Relaxed structures from a DFT study of a Si dangling bond (backed by three Si) near the interface of HfO2/SiO2 on Si(001) (model 2)

They can include metastable forms and reference structures, such as a clean host or a free molecule. Learned potentials proposed many of the starting structures, and made any amorphous part.

A periodic cell (H3Hf33O130Si122, charge -1), relaxed in r2SCAN:
288
Lattice="10.8885 0 0 0 10.8885 0 -0.2638 -0.329 39.0348" pbc="T T T"
O 7.94 7.987 0.177
O 2.734 8.065 0.233
O 2.654 2.575 0.333
Si 7.343 1.629 0.63
Si 1.641 6.893 0.584
Si 9.012 9.176 0.55
Si 1.564 1.424 0.73
Si 8.962 3.439 0.713
Si 6.83 6.882 0.671
Si 3.833 9.188 0.729
Si 3.734 3.711 0.788
Si 10.766 8.022 1.726
Si 5.451 2.524 1.845
Si 8.017 5.239 1.901
Si 10.76 2.532 1.951
Si 2.66 10.726 2.029
Si 8.081 10.759 2.031
Si 2.607 5.312 2.057
Si 5.356 8.033 2.071
Si 9.451 6.639 3.195
Si 4.08 1.205 3.305
Si 1.196 3.943 3.336
Si 6.682 3.917 3.316
Si 1.207 9.338 3.256
Si 9.506 1.148 3.382
Si 4.01 6.63 3.395
Si 6.687 9.435 3.392
Si 2.651 2.576 4.63
Si 8.101 8.004 4.625
Si 8.085 2.554 4.657
Si 5.35 5.251 4.721
Si 10.751 5.315 4.676
Si 2.592 8.009 4.658
Si 10.829 10.677 4.722
Si 5.337 10.755 4.758
Si 1.314 1.194 6.016
Si 9.415 3.928 6.036
Si 6.733 6.643 6.014
Si 1.254 6.65 6.035
Si 3.949 9.363 6.049
Si 6.73 1.225 6.064
Si 3.975 3.913 6.067
Si 9.435 9.339 6.056
Si 5.367 2.574 7.424
Si 10.817 2.557 7.362
Si 2.612 5.295 7.405
Si 8.063 5.288 7.401
Si 5.341 7.989 7.374
Si 10.798 7.992 7.418
Si 2.624 10.732 7.421
Si 8.072 10.724 7.404
Si 9.448 1.211 8.743
Si 6.701 9.343 8.743
Si 4.007 1.196 8.757
Si 1.261 3.921 8.755
Si 6.72 3.947 8.795
Si 3.982 6.649 8.775
Si 9.428 6.631 8.761
Si 1.26 9.365 8.781
Si 2.658 2.578 10.094
Si 8.129 2.595 10.133
Si 5.341 5.296 10.149
Si 10.766 5.263 10.118
Si 8.065 7.988 10.113
Si 5.353 10.704 10.099
Si 10.755 10.708 10.118
Si 2.627 8.02 10.156
Si 1.261 1.206 11.386
Si 6.748 1.183 11.397
Si 4.006 3.91 11.507
Si 1.219 6.628 11.462
Si 6.723 6.648 11.509
Si 9.389 9.346 11.507
Si 4.01 9.387 11.521
Si 9.46 3.953 11.582
Si 2.592 -0.09 12.784
Si 5.448 2.518 12.785
Si 0.028 2.552 12.838
Si 2.607 5.301 12.808
Si 8.029 10.75 12.837
Si 5.401 8.031 12.881
Si 10.732 7.956 12.857
Si 8.012 5.286 12.95
Si 9.477 1.202 14.116
Si 3.961 1.298 14.119
Si 4.06 6.566 14.128
Si 1.261 9.364 14.095
Si 1.406 3.878 14.267
Si 6.628 3.88 14.3
Si 6.654 9.49 14.318
Si 9.333 6.694 14.353
Si 2.836 8.15 15.327
Si 3.489 3.238 15.444
Si 10.53 4.935 15.38
Si 10.642 10.55 15.432
Si 8.328 2.688 15.517
Si 4.863 10.554 15.539
Si 5.037 5.035 15.616
Si 8.275 8.47 15.686
O 9.415 3.855 15.889
O 3.859 9.305 15.901
O 9.52 9.485 16.02
H 0.402 0.295 16.614
O 2.101 7.444 16.612
O 0.361 5.368 16.764
O 8.038 1.904 16.937
O 5.067 0.377 17.014
O 3.762 2.668 17.002
O 7.573 8.326 17.191
Si 1.175 6.502 17.504
Si 4.643 1.676 17.905
O 0.048 7.449 18.189
Si 7.6 1.465 18.428
O 7.594 10.712 18.529
O 6.076 2.051 18.625
O 2.083 5.661 18.566
Si 7.578 9.101 18.611
O 3.885 7.444 19.115
O 3.589 1.494 19.169
O 4.164 9.963 19.448
O 8.641 2.044 19.55
O 6.331 8.539 19.526
O 8.869 8.576 19.473
Si 10.359 7.927 19.596
Si 3.05 6.195 19.719
Si 4.762 8.545 19.904
Si 3.638 0.344 20.261
O 4.138 5.159 20.28
O 0.562 8.808 20.336
O 10 6.597 20.531
O 10.486 3.792 20.598
Si 9.647 2.389 20.797
O 6.753 5.82 20.753
O 2.018 6.593 20.945
O 2.23 -0.112 20.986
O 10.723 1.136 20.986
Si 5.402 5.119 21.282
O 4.574 0.706 21.517
O 4.277 8.37 21.468
Hf 8.258 6.752 21.615
O 5.58 3.572 21.682
Hf 1.957 8.531 21.741
O 6.996 10.502 21.744
Hf 0.239 5.268 21.81
Si 1.004 0.558 21.93
O 8.794 2.439 22.192
O 9.121 8.67 22.249
Si 5.699 0.25 22.535
O 6.834 7.978 22.635
O 9.159 5.486 22.748
Si 7.714 9.377 22.681
O 0.674 10.043 22.727
O 5.077 5.761 22.807
O 1.627 1.631 22.921
O 0.57 7.382 23.001
O -0.023 3.8 23.124
O 2.053 5.043 23.145
O 6.088 1.52 23.482
Hf 5.399 3.56 23.616
Hf 4.928 7.732 23.615
O 2.926 8.22 23.556
O 5.403 10.011 23.702
Hf 9.101 3.339 23.92
Hf 10.371 8.88 24.047
Hf 1.617 3.223 24.133
O 8.137 10.063 24.089
O 3.685 2.804 24.317
O 7.193 4.007 24.287
Hf 1.963 6.581 24.481
O 8.956 7.74 25.004
Hf 6.686 0.384 25.236
O -0.129 2.426 25.216
O 3.826 6.543 25.18
O 8.264 1.87 25.275
O 6.154 7.512 25.286
O 0.667 5.246 25.387
O 0.08 10.274 25.438
O 0.664 7.85 25.646
O 5.215 4.349 25.876
O 9.103 4.498 25.924
Hf 9.976 6.354 26.138
O 5.838 1.929 26.187
O 2.05 3.339 26.155
Hf 9.807 0.845 26.289
Hf 3.918 2.695 26.423
Hf 7.175 3.593 26.402
O 5.716 10.014 26.45
Hf 7.496 8.555 26.459
O 8.216 10.486 26.558
Hf 5.172 6.273 26.748
Hf 0.228 3.72 27.03
O 3.312 0.898 27.201
Hf 1.216 9.455 27.159
O 3.096 8.738 27.281
O 6.854 5.231 27.532
O 8.956 7.551 27.503
O 9.727 2.338 27.687
O 0.055 0.063 27.895
O -0.165 5.564 27.888
O 6.25 7.759 27.854
Hf 4.511 10.086 28.138
O 3.821 6.127 28.235
O 7.254 2.799 28.313
O 3.849 3.398 28.334
O 1.111 2.706 28.529
O 0.753 8.063 28.507
Hf 2.833 1.74 29.15
O 6.46 10.083 29.096
Hf 2.73 7.632 29.24
O 2.36 10.218 29.189
Hf 9.926 7.131 29.304
O 4.636 0.841 29.379
Hf 10.483 1.382 29.448
Hf 7.164 4.493 29.524
O 8.607 0.729 29.622
Hf 6.61 1.268 29.56
O 4.425 8.579 29.658
O 8.87 5.447 29.754
Hf 6.379 8.092 29.902
Hf 4.103 4.679 29.994
O 5.9 6 29.992
O 8.518 8.393 30.098
O 5.662 3.173 30.261
O 1.431 1.246 30.516
O 2.689 5.969 30.499
O 2.9 3.185 30.817
O 10.489 10.425 30.793
O 10.462 2.847 31.043
O -0.167 6.45 31.012
O 1.86 8.213 31.052
Hf 1.625 10.183 31.177
Hf 8.51 10.288 31.236
O 7.845 3.807 31.374
O 7.018 1.1 31.5
Hf 9.692 4.721 31.573
O 6.749 9.2 31.673
Hf 1.361 2.71 32.026
O 3.375 10.408 32.046
O 4.932 4.705 32.139
Hf 1.555 6.528 32.24
Hf 6.149 2.859 32.318
O 0.802 4.584 32.477
O 5.395 7.396 32.564
O 1.113 0.719 32.912
O 4.716 1.597 32.91
Si 4.748 5.99 33.142
Si 6.175 8.719 33.121
O 8.845 10.335 33.21
Si 4.188 0.13 33.289
O 9.001 5.396 33.278
O 3.186 6.249 33.349
O 0.588 7.614 33.578
O 5.277 9.901 33.759
O 7.401 8.416 34.146
O 6.592 3.335 34.173
Si 1.657 0.912 34.426
O 1.581 2.612 34.372
O 5.62 5.767 34.474
O 3.145 0.337 34.556
Si 8.543 9.528 34.584
Si 9.245 5.157 34.846
O 10.189 3.821 34.988
Si 0.046 7.653 35.084
Si 6.407 4.551 35.198
O 9.913 8.909 35.209
Si 0.799 3.57 35.52
O 10.048 6.371 35.513
O 0.745 0.396 35.638
O 1.633 4.908 35.743
O 7.882 4.999 35.688
O 7.89 10.387 35.81
O 1.342 7.552 36.091
O 5.49 4.257 36.491
Si 1.935 6.173 36.736
O 0.727 2.667 36.855
O 3.553 6.181 36.912
Si 0.219 1.128 37
O 9.508 1.082 37.079
Si 8.337 -0.026 37.29
Si 4.683 5.183 37.541
O 7.107 0.675 38.104
O 1.147 5.883 38.137
O 8.982 9.642 38.162
O 0.842 0.453 38.319
H 9.071 3.494 38.359
O 5.756 6.057 38.375
O 3.921 4.112 38.453
H 4.199 9.453 38.554

A periodic cell (H3Hf33O130Si122, net moment 1 μB), relaxed in r2SCAN:
288
Lattice="10.8885 0 0 0 10.8885 0 -0.2638 -0.329 39.0348" pbc="T T T"
O 7.951 7.977 0.181
O 2.743 8.057 0.238
O 2.663 2.566 0.337
Si 9.023 9.167 0.542
Si 7.352 1.619 0.622
Si 1.652 6.882 0.575
Si 1.572 1.414 0.721
Si 8.971 3.429 0.705
Si 6.838 6.872 0.663
Si 3.845 9.18 0.722
Si 3.744 3.703 0.78
Si 10.777 8.012 1.717
Si 5.461 2.514 1.839
Si 10.768 2.523 1.943
Si 8.026 5.228 1.894
Si 2.67 10.717 2.022
Si 8.091 10.75 2.026
Si 2.617 5.303 2.051
Si 5.367 8.024 2.066
Si 9.461 6.629 3.185
Si 1.217 9.328 3.247
Si 4.09 1.195 3.297
Si 1.205 3.933 3.328
Si 6.692 3.908 3.308
Si 9.516 1.139 3.376
Si 4.02 6.62 3.388
Si 6.697 9.425 3.385
Si 8.094 2.544 4.649
Si 2.66 2.565 4.621
Si 2.602 7.999 4.649
Si 8.112 7.994 4.615
Si 5.362 5.242 4.715
Si 10.76 5.304 4.667
Si 10.84 10.667 4.713
Si 5.345 10.745 4.75
Si 1.323 1.183 6.008
Si 9.425 3.918 6.028
Si 1.263 6.639 6.024
Si 6.745 6.635 6.007
Si 9.445 9.329 6.046
Si 3.959 9.352 6.04
Si 6.739 1.214 6.053
Si 3.985 3.902 6.056
Si 10.825 2.546 7.353
Si 5.377 2.564 7.412
Si 2.623 5.284 7.392
Si 8.075 5.279 7.393
Si 5.352 7.98 7.365
Si 10.808 7.981 7.406
Si 2.634 10.72 7.413
Si 8.082 10.714 7.392
Si 4.017 1.186 8.745
Si 9.456 1.199 8.733
Si 1.272 3.911 8.741
Si 6.713 9.334 8.733
Si 6.729 3.938 8.782
Si 3.992 6.639 8.763
Si 9.439 6.624 8.755
Si 1.267 9.352 8.771
Si 2.664 2.564 10.079
Si 8.135 2.586 10.119
Si 5.352 5.288 10.137
Si 10.782 5.254 10.105
Si 2.638 8.006 10.144
Si 8.077 7.983 10.108
Si 5.363 10.697 10.086
Si 10.759 10.691 10.106
Si 1.268 1.188 11.366
Si 6.762 1.17 11.388
Si 4.014 3.899 11.488
Si 1.225 6.624 11.457
Si 6.732 6.64 11.499
Si 9.399 9.336 11.51
Si 4.02 9.377 11.503
Si 9.473 3.942 11.559
Si 0.023 2.523 12.811
Si 5.438 2.493 12.767
Si 2.602 5.27 12.796
Si 8.037 10.743 12.84
Si 2.589 10.772 12.763
Si 8.054 5.299 12.928
Si 10.741 7.945 12.865
Si 5.429 8.046 12.868
Si 3.964 1.248 14.1
Si 9.494 1.186 14.118
Si 4 6.648 14.088
Si 1.259 9.366 14.1
Si 6.736 3.812 14.24
Si 1.367 3.855 14.241
Si 6.667 9.489 14.33
Si 9.346 6.694 14.372
Si 4.93 4.876 15.233
Si 3.382 3.116 15.429
Si 10.537 4.931 15.395
Si 2.804 8.18 15.378
Si 10.652 10.544 15.446
Si 8.38 2.656 15.549
Si 4.875 10.546 15.555
Si 8.281 8.469 15.706
O 9.423 3.857 15.919
O 3.871 9.3 15.924
O 9.531 9.478 16.028
H 0.416 0.294 16.623
O 2.086 7.463 16.649
O 0.437 5.337 16.741
O 8.049 1.883 16.947
O 5.056 0.408 17.002
O 3.793 2.719 17
O 7.561 8.326 17.191
Si 1.185 6.481 17.541
Si 4.647 1.695 17.918
O 0.02 7.367 18.219
Si 7.603 1.462 18.451
O 7.557 10.713 18.523
O 6.084 2.079 18.611
O 2.131 5.646 18.564
Si 7.579 9.101 18.625
O 3.884 7.46 19.108
O 3.591 1.502 19.164
O 8.902 8.621 19.436
O 4.194 9.982 19.435
O 6.336 8.522 19.526
O 8.647 2.036 19.556
Si 10.348 7.908 19.622
Si 3.072 6.203 19.738
Si 4.765 8.555 19.908
Si 3.641 0.346 20.264
O 4.184 5.184 20.274
O 0.583 8.783 20.318
O 10.469 3.814 20.585
O 9.965 6.601 20.575
Si 9.649 2.407 20.815
O 6.792 5.801 20.793
O 2.024 6.581 20.947
O 2.228 -0.11 20.967
O 10.732 1.159 21.003
Si 5.422 5.124 21.311
O 4.576 0.709 21.517
O 4.269 8.382 21.463
O 5.57 3.572 21.697
Hf 8.269 6.714 21.721
O 6.985 10.481 21.724
Hf 0.257 5.254 21.839
Hf 1.956 8.527 21.756
Si 1.015 0.558 21.936
O 8.779 2.458 22.194
O 9.124 8.652 22.235
Si 5.703 0.238 22.532
O 6.841 7.977 22.663
Si 7.726 9.378 22.67
O 0.675 10.035 22.713
O 9.209 5.454 22.836
O 5.088 5.775 22.82
O 1.665 1.602 22.936
O 0.575 7.38 23.002
O 0.011 3.729 23.081
O 2.053 5.04 23.148
O 6.109 1.507 23.471
Hf 5.416 3.526 23.636
Hf 4.934 7.731 23.643
O 2.931 8.217 23.561
O 5.413 10.005 23.704
Hf 9.13 3.341 23.933
Hf 1.638 3.209 24.139
Hf 10.37 8.888 24.061
O 8.179 10.092 24.053
O 3.694 2.783 24.322
O 7.211 4 24.286
Hf 1.964 6.58 24.494
O 8.954 7.748 25.007
Hf 6.71 0.376 25.232
O -0.109 2.425 25.223
O 3.827 6.542 25.189
O 8.282 1.866 25.276
O 6.159 7.505 25.304
O 0.653 5.239 25.365
O 0.1 10.275 25.438
O 0.664 7.846 25.647
O 5.224 4.339 25.872
O 9.108 4.489 25.933
Hf 9.974 6.349 26.138
O 5.848 1.926 26.158
O 2.069 3.36 26.157
Hf 9.822 0.842 26.293
Hf 3.925 2.679 26.433
Hf 7.185 3.587 26.404
Hf 7.487 8.546 26.492
O 5.735 10.01 26.453
O 8.234 10.47 26.542
Hf 5.173 6.255 26.761
Hf 0.242 3.718 27.036
O 3.317 0.882 27.195
Hf 1.232 9.455 27.173
O 3.107 8.717 27.289
O 6.86 5.222 27.535
O 8.953 7.535 27.51
O 9.737 2.336 27.689
O 0.06 0.057 27.898
O -0.147 5.565 27.88
O 6.234 7.748 27.873
Hf 4.525 10.063 28.145
O 3.822 6.101 28.241
O 7.254 2.783 28.308
O 3.863 3.374 28.34
O 1.125 2.693 28.526
O 0.758 8.06 28.512
O 6.469 10.061 29.101
Hf 2.838 1.713 29.153
Hf 2.734 7.607 29.243
O 2.366 10.221 29.183
Hf 9.931 7.121 29.31
O 4.647 0.822 29.373
Hf 10.487 1.375 29.451
Hf 7.173 4.477 29.528
O 8.613 0.713 29.616
Hf 6.618 1.252 29.562
O 8.885 5.428 29.748
O 4.422 8.563 29.671
Hf 6.373 8.07 29.93
Hf 4.11 4.654 30.003
O 5.906 5.978 29.997
O 8.516 8.371 30.108
O 5.673 3.153 30.267
O 1.43 1.233 30.518
O 2.695 5.948 30.504
O 2.909 3.161 30.822
O 10.493 10.409 30.79
O 10.467 2.839 31.043
O -0.16 6.439 31.015
O 1.868 8.2 31.051
Hf 1.627 10.17 31.179
Hf 8.515 10.274 31.235
O 7.853 3.799 31.378
O 7.034 1.087 31.5
Hf 9.7 4.711 31.576
O 6.749 9.199 31.68
Hf 1.365 2.696 32.027
O 3.378 10.404 32.043
O 4.936 4.684 32.143
Hf 1.564 6.516 32.242
Hf 6.161 2.84 32.323
O 0.811 4.572 32.481
O 5.42 7.373 32.547
O 1.112 0.703 32.912
O 4.739 1.573 32.925
Si 4.759 5.976 33.138
Si 6.18 8.702 33.124
O 8.856 10.319 33.209
Si 4.192 0.111 33.293
O 9.011 5.388 33.282
O 3.2 6.248 33.348
O 0.596 7.606 33.579
O 5.266 9.868 33.767
O 7.407 8.403 34.149
O 6.608 3.325 34.175
Si 1.659 0.896 34.424
O 1.586 2.596 34.373
O 5.628 5.759 34.473
O 3.145 0.319 34.558
Si 8.551 9.514 34.581
Si 9.255 5.148 34.849
O 10.195 3.809 34.994
Si 0.053 7.643 35.084
Si 6.42 4.544 35.194
O 9.918 8.896 35.215
Si 0.807 3.558 35.517
O 10.062 6.358 35.519
O 0.744 0.383 35.638
O 1.645 4.893 35.741
O 7.891 4.994 35.693
O 7.899 10.379 35.807
O 1.35 7.543 36.093
O 5.502 4.248 36.49
Si 1.943 6.162 36.727
O 0.737 2.656 36.858
O 3.561 6.174 36.913
Si 0.225 1.119 36.996
O 9.513 1.078 37.089
Si 8.344 -0.034 37.283
Si 4.692 5.175 37.532
O 7.113 0.662 38.104
O 1.159 5.871 38.135
O 8.989 9.635 38.161
O 0.848 0.442 38.317
H 9.084 3.49 38.355
O 5.761 6.05 38.375
O 3.933 4.105 38.453
H 4.211 9.446 38.55

A periodic cell (H3Hf33O130Si122, charge +1), relaxed in r2SCAN:
288
Lattice="10.8885 0 0 0 10.8885 0 -0.2638 -0.329 39.0348" pbc="T T T"
O 7.958 7.971 0.192
O 2.75 8.055 0.25
O 2.673 2.562 0.347
Si 9.03 9.163 0.536
Si 7.362 1.613 0.617
Si 1.661 6.876 0.57
Si 1.579 1.409 0.713
Si 8.979 3.427 0.698
Si 6.843 6.865 0.657
Si 3.854 9.178 0.718
Si 3.754 3.701 0.777
Si 10.785 8.007 1.716
Si 5.471 2.507 1.839
Si 10.776 2.52 1.94
Si 8.033 5.223 1.892
Si 2.678 10.713 2.021
Si 8.102 10.746 2.028
Si 2.628 5.3 2.055
Si 5.375 8.02 2.065
Si 9.47 6.623 3.181
Si 1.226 9.322 3.242
Si 4.098 1.189 3.294
Si 1.215 3.926 3.324
Si 6.701 3.901 3.306
Si 9.527 1.136 3.373
Si 4.033 6.617 3.389
Si 6.707 9.419 3.381
Si 8.104 2.539 4.648
Si 2.67 2.558 4.62
Si 2.611 7.995 4.649
Si 8.123 7.987 4.614
Si 5.377 5.237 4.717
Si 10.769 5.298 4.664
Si 5.355 10.74 4.748
Si 10.851 10.661 4.712
Si 1.336 1.173 6.008
Si 6.75 1.207 6.049
Si 9.437 3.91 6.026
Si 1.273 6.63 6.019
Si 6.764 6.628 6.011
Si 3.973 9.344 6.038
Si 9.456 9.324 6.043
Si 3.996 3.896 6.053
Si 10.834 2.535 7.35
Si 5.388 2.558 7.407
Si 2.633 5.277 7.391
Si 8.1 5.272 7.404
Si 5.365 7.97 7.362
Si 10.82 7.972 7.404
Si 2.648 10.709 7.417
Si 8.092 10.707 7.391
Si 4.029 1.181 8.741
Si 9.464 1.192 8.731
Si 1.279 3.903 8.735
Si 6.723 9.327 8.73
Si 6.737 3.931 8.778
Si 4.002 6.632 8.759
Si 9.462 6.625 8.769
Si 1.274 9.341 8.77
Si 2.662 2.55 10.071
Si 8.143 2.582 10.114
Si 10.813 5.248 10.125
Si 5.361 5.284 10.135
Si 2.654 7.997 10.147
Si 8.087 7.981 10.116
Si 5.373 10.689 10.08
Si 10.763 10.677 10.103
Si 6.789 1.146 11.38
Si 1.272 1.171 11.36
Si 4.035 3.868 11.469
Si 1.263 6.618 11.482
Si 6.738 6.635 11.499
Si 9.422 9.319 11.519
Si 4.028 9.374 11.496
Si 9.481 3.937 11.554
Si 5.437 2.452 12.743
Si 0.012 2.499 12.797
Si 2.643 5.213 12.838
Si 8.052 10.727 12.849
Si 2.589 10.756 12.759
Si 8.074 5.309 12.923
Si 10.758 7.93 12.887
Si 5.446 8.058 12.866
Si 3.95 1.237 14.091
Si 9.483 1.194 14.127
Si 3.968 6.738 14.109
Si 1.242 9.389 14.113
Si 1.315 3.833 14.241
Si 6.754 3.799 14.203
Si 6.662 9.502 14.34
Si 9.338 6.707 14.389
Si 4.804 4.787 14.913
Si 3.307 3.069 15.431
Si 10.517 4.944 15.408
Si 2.752 8.23 15.437
Si 10.635 10.563 15.468
Si 8.382 2.655 15.579
Si 4.868 10.562 15.569
Si 8.268 8.482 15.728
O 9.389 3.883 15.937
O 3.864 9.316 15.943
O 9.525 9.483 16.032
H 0.407 0.307 16.641
O 0.491 5.324 16.709
O 2.043 7.503 16.69
O 5.053 0.445 16.993
O 8.036 1.88 16.954
O 3.861 2.787 16.976
O 7.541 8.335 17.196
Si 1.17 6.472 17.572
Si 4.657 1.726 17.928
O -0.037 7.3 18.236
Si 7.604 1.464 18.477
O 7.539 10.719 18.516
O 6.089 2.099 18.62
O 2.146 5.643 18.562
Si 7.565 9.107 18.642
O 3.578 1.525 19.141
O 3.861 7.484 19.091
O 8.902 8.642 19.422
O 4.191 10.011 19.404
O 6.315 8.529 19.519
O 8.656 2.04 19.556
Si 10.326 7.896 19.642
Si 3.076 6.218 19.744
Si 4.74 8.579 19.897
Si 3.629 0.363 20.25
O 4.212 5.216 20.258
O 0.589 8.768 20.29
O 10.458 3.838 20.574
O 9.935 6.607 20.608
Si 9.649 2.429 20.83
O 6.813 5.8 20.817
O 2.216 -0.092 20.944
O 2.022 6.577 20.945
O 10.731 1.182 21.014
Si 5.428 5.143 21.326
O 4.239 8.414 21.445
O 4.577 0.721 21.493
O 5.548 3.588 21.704
O 6.973 10.48 21.707
Hf 8.267 6.701 21.79
Hf 1.947 8.53 21.76
Si 1.014 0.567 21.937
Hf 0.26 5.254 21.862
O 8.76 2.482 22.191
O 9.116 8.653 22.227
Si 5.694 0.241 22.52
O 6.834 7.99 22.675
Si 7.724 9.388 22.662
O 0.669 10.035 22.696
O 5.082 5.806 22.82
O 1.681 1.589 22.946
O 9.236 5.445 22.889
O 0.571 7.385 22.998
O 0.022 3.691 23.054
O 2.045 5.044 23.15
O 6.109 1.507 23.455
Hf 5.419 3.512 23.645
O 2.924 8.22 23.559
Hf 4.929 7.743 23.662
O 5.403 10.012 23.694
Hf 9.139 3.35 23.943
O 8.186 10.115 24.032
Hf 1.641 3.208 24.142
Hf 10.365 8.898 24.069
O 3.691 2.779 24.323
O 7.213 4.004 24.281
Hf 1.958 6.587 24.5
O 8.945 7.759 25.001
Hf 6.713 0.38 25.226
O -0.106 2.432 25.225
O 3.821 6.553 25.195
O 8.283 1.871 25.273
O 6.155 7.51 25.312
O 0.637 5.241 25.351
O 0.103 10.284 25.434
O 0.655 7.851 25.643
O 5.22 4.344 25.866
O 9.103 4.491 25.935
O 5.844 1.934 26.133
Hf 9.964 6.354 26.135
O 2.072 3.379 26.157
Hf 9.821 0.848 26.294
Hf 3.921 2.679 26.437
Hf 7.181 3.592 26.403
O 5.736 10.016 26.45
Hf 7.476 8.552 26.507
O 8.234 10.472 26.531
Hf 5.166 6.254 26.768
Hf 0.242 3.725 27.038
O 3.313 0.883 27.191
Hf 1.235 9.463 27.181
O 3.106 8.714 27.292
O 6.855 5.225 27.536
O 8.946 7.536 27.51
O 9.734 2.342 27.689
O 0.055 0.061 27.898
O -0.146 5.574 27.873
O 6.219 7.751 27.88
Hf 4.525 10.057 28.146
O 3.816 6.095 28.245
O 7.243 2.781 28.303
O 3.865 3.371 28.343
O 1.125 2.694 28.523
O 0.754 8.064 28.513
O 6.469 10.056 29.101
Hf 2.834 1.709 29.153
Hf 2.729 7.602 29.244
O 2.36 10.225 29.176
Hf 9.927 7.122 29.311
O 4.645 0.818 29.369
Hf 10.482 1.379 29.45
Hf 7.172 4.475 29.529
O 8.609 0.712 29.612
Hf 6.615 1.25 29.562
O 8.886 5.423 29.743
O 4.415 8.562 29.677
Hf 6.364 8.066 29.941
Hf 4.107 4.649 30.006
O 5.903 5.974 29.999
O 8.509 8.367 30.111
O 5.672 3.149 30.27
O 1.424 1.233 30.517
O 2.693 5.946 30.509
O 2.907 3.156 30.823
O 10.489 10.408 30.788
O 10.465 2.842 31.04
O -0.163 6.44 31.016
O 1.864 8.2 31.051
Hf 1.622 10.17 31.176
Hf 8.512 10.272 31.23
O 7.85 3.802 31.38
O 7.033 1.086 31.499
Hf 9.697 4.712 31.576
O 6.744 9.203 31.684
Hf 1.361 2.696 32.025
O 3.373 10.408 32.042
O 4.932 4.679 32.147
Hf 1.563 6.515 32.242
Hf 6.16 2.835 32.323
O 0.809 4.571 32.485
O 5.425 7.366 32.541
O 1.105 0.703 32.911
O 4.742 1.568 32.935
Si 4.756 5.973 33.137
Si 6.176 8.699 33.126
O 8.858 10.315 33.206
Si 4.188 0.107 33.295
O 9.012 5.387 33.288
O 3.199 6.252 33.351
O 0.596 7.604 33.584
O 5.255 9.857 33.772
O 6.614 3.324 34.176
O 7.402 8.402 34.153
Si 1.655 0.892 34.42
O 1.583 2.592 34.377
O 5.623 5.757 34.477
O 3.138 0.313 34.559
Si 8.552 9.51 34.575
Si 9.255 5.147 34.853
O 10.193 3.806 35.006
Si 0.051 7.641 35.085
Si 6.423 4.544 35.189
O 9.913 8.891 35.222
Si 0.807 3.553 35.517
O 10.066 6.353 35.529
O 0.736 0.38 35.636
O 1.649 4.887 35.745
O 7.891 4.997 35.699
O 7.904 10.381 35.805
O 1.348 7.542 36.1
O 5.507 4.245 36.491
Si 1.944 6.16 36.72
O 0.741 2.654 36.864
O 3.561 6.174 36.919
Si 0.228 1.119 36.992
O 9.516 1.079 37.108
Si 8.349 -0.037 37.276
Si 4.696 5.174 37.523
O 7.116 0.652 38.109
O 1.167 5.865 38.138
O 8.992 9.631 38.162
O 0.855 0.439 38.316
H 9.095 3.495 38.353
O 5.762 6.049 38.377
O 3.944 4.106 38.458
H 4.223 9.443 38.547
